Relaxed surfaces of BiGa4Sb3 (R3m)

Miller indices refer to the conventional cell with roughly a = 4.4 Å, c = 42.9 Å. A slab's termination, or an adsorbate's site, needn't be the most stable one. Unless it was free, the lattice is the bulk crystal's, which may come from another functional.

A (11-20) slab (5 Bi, 20 Ga and 15 Sb atoms), relaxed in r2SCAN:
40
Lattice="7.5734 0 0 2.5245 14.3044 0 0 0 23.2051" pbc="T T F"
Bi 2.629 14.25 6.829
Sb 2.583 3.564 7.016
Sb 5.108 7.085 7.028
Sb 7.634 10.605 7.018
Ga 7.84 2.515 7.736
Ga 7.862 13.157 7.653
Ga 2.792 6.073 7.778
Ga 5.316 9.599 7.777
Ga 3.628 13.44 9.275
Bi 3.67 0.071 9.385
Ga 3.662 2.823 9.355
Sb 6.197 3.674 9.439
Ga 6.185 6.344 9.369
Ga 8.703 9.89 9.369
Sb 3.653 10.774 9.436
Sb 8.71 7.224 9.454
Bi 7.504 0.035 11.603
Ga 7.485 2.784 11.603
Sb 2.446 3.65 11.603
Ga 2.435 6.32 11.603
Sb 4.96 7.203 11.603
Ga 4.948 9.881 11.603
Sb 7.481 10.742 11.603
Ga 7.466 13.406 11.603
Bi 3.67 0.071 13.821
Sb 6.197 3.674 13.766
Ga 6.185 6.344 13.836
Sb 8.71 7.224 13.752
Ga 8.703 9.89 13.836
Sb 3.653 10.774 13.769
Ga 3.662 2.823 13.85
Ga 3.628 13.44 13.93
Ga 2.792 6.073 15.427
Ga 5.316 9.599 15.428
Ga 7.84 2.515 15.469
Ga 7.862 13.157 15.552
Sb 2.583 3.564 16.189
Sb 5.108 7.085 16.177
Sb 7.634 10.605 16.187
Bi 2.629 14.25 16.376

A (1 0 -1 16) slab (5 Bi, 20 Ga and 15 Sb atoms), relaxed in r2SCAN with the first 8 atoms held:
40
Lattice="4.3725 0 0 0 24.7485 0 0 0 23.3243" pbc="T T F"
Ga 0 7.759 11.607
Sb 2.186 9.293 11.627
Ga 0 13.921 11.643
Ga 0 1.495 11.717
Bi 2.186 3.085 11.655
Sb 2.186 15.455 11.661
Ga 0 20.083 11.679
Sb 2.186 21.619 11.695
Bi 2.186 21.761 6.922
Sb 2.186 3.299 7.025
Sb 2.186 9.493 7.076
Sb 2.186 15.676 7.093
Ga 0 2.011 7.779
Ga 0 8.209 7.814
Ga 0 14.389 7.826
Ga 0 20.416 7.755
Ga 2.186 4.626 9.349
Ga 2.186 10.813 9.41
Ga 2.186 16.961 9.448
Ga 2.186 23.008 9.393
Sb 0 6.164 9.462
Sb 0 12.352 9.482
Sb 0 18.497 9.536
Bi 0 24.649 9.476
Sb 0 12.323 13.772
Sb 0 18.474 13.822
Bi 0 6.198 13.876
Ga 2.186 10.783 13.864
Ga 2.186 16.935 13.9
Ga 2.186 23.115 13.927
Sb 0 24.653 13.858
Ga 2.186 4.561 13.986
Ga 0 1.93 15.529
Ga 0 14.331 15.464
Ga 0 20.491 15.494
Ga 0 8.266 15.618
Sb 2.186 15.601 16.228
Sb 2.186 21.77 16.245
Sb 2.186 3.202 16.293
Bi 2.186 9.649 16.391

A (11-23) slab (5 Bi, 20 Ga and 15 Sb atoms), relaxed in r2SCAN with the first 14 atoms held:
40
Lattice="7.5734 0 0 -1.2622 14.4705 0 0 0 25.1194" pbc="T T F"
Ga 1.262 9.354 10.873
Sb 3.787 10.219 11.005
Ga 3.787 12.843 11.406
Bi 6.311 13.801 11.552
Ga 0 2.04 11.966
Sb 2.524 2.901 12.098
Ga 2.524 5.532 12.5
Sb 5.049 6.394 12.632
Ga 5.049 9.024 13.034
Sb 0 9.888 13.166
Ga 0 12.513 13.567
Bi 2.524 13.471 13.714
Ga 3.787 1.71 14.128
Sb 6.311 2.57 14.259
Bi 5.393 14.277 7.406
Sb 2.551 3.283 7.603
Sb 5.14 6.854 8.084
Ga 0.205 2.177 8.229
Sb 0.166 10.386 8.627
Ga 2.821 5.688 8.675
Ga -0.303 12.991 9.082
Ga 5.416 9.25 9.163
Bi 2.689 14.042 9.18
Ga 3.733 2.239 9.801
Sb 6.204 3.256 10.032
Ga 6.267 5.89 10.309
Sb 1.224 6.714 10.5
Ga 6.277 5.205 14.703
Sb 1.242 6.044 14.764
Ga 1.266 8.657 15.204
Sb 3.787 9.562 15.308
Ga 0.438 1.267 15.8
Ga 3.349 12.119 15.947
Bi 6.219 13.063 16.063
Ga 2.952 4.719 16.255
Sb 2.791 2.102 16.61
Ga 5.517 8.251 16.799
Ga 0.907 11.674 16.931
Sb 5.267 5.635 17.15
Sb 0.289 9.148 17.638

A (01-12) slab (6 Bi, 24 Ga and 18 Sb atoms), relaxed in r2SCAN with the first 16 atoms held:
48
Lattice="8.7451 0 0 0 14.5255 0 0 0 24.2526" pbc="T T F"
Sb 2.186 5.931 10.959
Sb 6.559 5.931 10.959
Bi 0 13.2 10.96
Bi 4.373 13.2 10.96
Ga 0 1.374 11.437
Ga 4.373 1.374 11.437
Ga 2.186 8.551 11.421
Ga 6.559 8.551 11.421
Sb 2.186 2.012 12.831
Sb 6.559 2.012 12.831
Sb 0 9.193 12.816
Sb 4.373 9.193 12.816
Ga 2.186 4.633 13.294
Ga 6.559 4.633 13.294
Ga 0 11.807 13.278
Ga 4.373 11.807 13.278
Bi 1.541 13.787 6.898
Bi 7.189 13.761 6.92
Sb 0.717 6.499 7.09
Sb 3.65 6.49 7.107
Ga 2.074 1.582 8.142
Ga 6.659 1.559 8.166
Ga 0.135 8.784 8.188
Ga 4.245 8.776 8.201
Sb 4.367 2.632 9.036
Sb 6.562 9.831 9.018
Sb 8.739 2.829 9.16
Sb 2.19 10.086 9.17
Ga 6.599 12.605 9.395
Ga 2.154 12.777 9.413
Ga 4.326 5.374 9.492
Ga 0.038 5.497 9.514
Sb 0.009 5.292 14.639
Sb 4.366 5.373 14.635
Bi 6.54 12.55 14.72
Bi 2.204 12.66 14.695
Ga 6.564 0.741 15.249
Ga 8.74 7.898 15.234
Ga 4.394 8.038 15.246
Ga 2.172 0.912 15.277
Ga 5.276 3.508 16.268
Ga 7.785 3.481 16.313
Ga 1.312 10.676 16.31
Ga 7.547 10.628 16.382
Sb 2.202 8.293 16.741
Sb 4.366 1.144 16.771
Sb 8.743 1.133 16.794
Sb 6.56 8.277 16.776
